Relaxed structures: In0.375Al0.5Ga0.125As/In0.375Ga0.625As0.8125Sb0.1875 on InP(001)

Each layer is strained to the substrate's lattice, and an alloy is one quasirandom cell.

A superlattice of the two layers (Al12As44Ga18In18Sb4), relaxed in r2SCAN:
96
Lattice="8.3226 0 0 0 8.3226 0 0 0 34.9911" pbc="T T T"
In 8.263 0.035 0.642
Al 8.275 4.121 0.595
Al 4.207 0.161 0.692
Al 4.198 4.016 0.699
As 2.054 4.11 1.905
As 2.172 0.049 2.026
As 6.257 4.122 2.1
As 6.137 0.043 2.225
In 2.12 6.203 3.481
Al 6.204 6.21 3.515
In 2.086 2.12 3.586
Ga 6.234 2.12 3.587
As 8.232 6.242 4.907
As 8.225 2.084 5.004
As 4.254 6.129 5.027
As 4.255 2.191 5.065
Al 4.194 4.168 6.517
In 8.292 4.187 6.535
In 4.191 8.315 6.512
In 8.291 8.3 6.53
As 2.192 4.174 7.974
As 6.125 4.171 8.028
As 2.084 8.318 8.084
As 6.237 8.318 8.138
Ga 2.117 2.115 9.398
Al 6.213 2.113 9.401
Al 2.117 6.215 9.403
Al 6.208 6.214 9.408
As 8.311 2.195 10.714
As 8.313 6.125 10.694
As 4.179 2.079 10.825
As 4.175 6.249 10.811
Al 4.182 4.173 12.167
Al 8.288 4.171 12.183
Al 4.188 8.316 12.198
In 8.281 8.313 12.159
As 2.087 4.189 13.446
As 6.216 4.183 13.609
As 2.167 8.3 13.556
As 6.145 8.306 13.715
In 2.119 2.118 15.02
Ga 6.201 2.113 15.012
In 2.117 6.208 15.11
Al 6.21 6.215 15.091
As 8.22 2.163 16.395
As 4.263 2.095 16.533
As 8.218 6.153 16.525
As 4.271 6.243 16.631
In 8.289 0.058 17.943
Ga 4.213 4.127 17.942
Ga 8.268 4.094 17.888
Ga 4.211 0.054 17.955
As 2.066 4.048 19.207
As 6.257 4.06 19.344
As 2.188 0.122 19.363
As 6.149 0.122 19.459
In 2.052 6.19 20.714
Ga 2.123 2.15 20.794
In 6.288 6.221 20.827
Ga 6.209 2.13 20.882
As 0.034 2.112 22.148
As 4.135 2.22 22.311
As 0.048 6.225 22.359
Sb 4.128 6.134 22.5
In 0.095 0.071 23.788
In 4.056 0.15 23.924
In 0.015 4.097 23.879
Ga 4.151 4.039 24.008
As 2.149 4.101 25.439
As 6.177 4.092 25.428
Sb 6.282 0.02 25.527
As 2.03 0.032 25.552
Ga 2.031 6.192 26.817
Ga 2.09 2.106 26.902
Ga 6.299 6.092 26.884
Ga 6.227 2.185 26.973
As 0.018 2.204 28.231
As 4.14 2.095 28.337
As 0.021 6.099 28.277
Sb 4.146 6.232 28.395
In 0.005 0.037 29.688
Ga 4.155 0.133 29.838
Ga 4.131 4.036 29.834
Ga 0.033 4.096 29.753
As 6.259 4.034 31.114
As 2.13 0.13 31.249
As 6.19 0.135 31.214
As 2.064 4.039 31.195
In 2.041 6.227 32.645
In 6.283 6.215 32.566
Ga 2.079 2.106 32.736
Ga 6.243 2.12 32.677
As 4.191 2.1 34.134
As 8.293 2.165 34.079
As 8.288 6.149 34.216
Sb 4.199 6.246 34.331
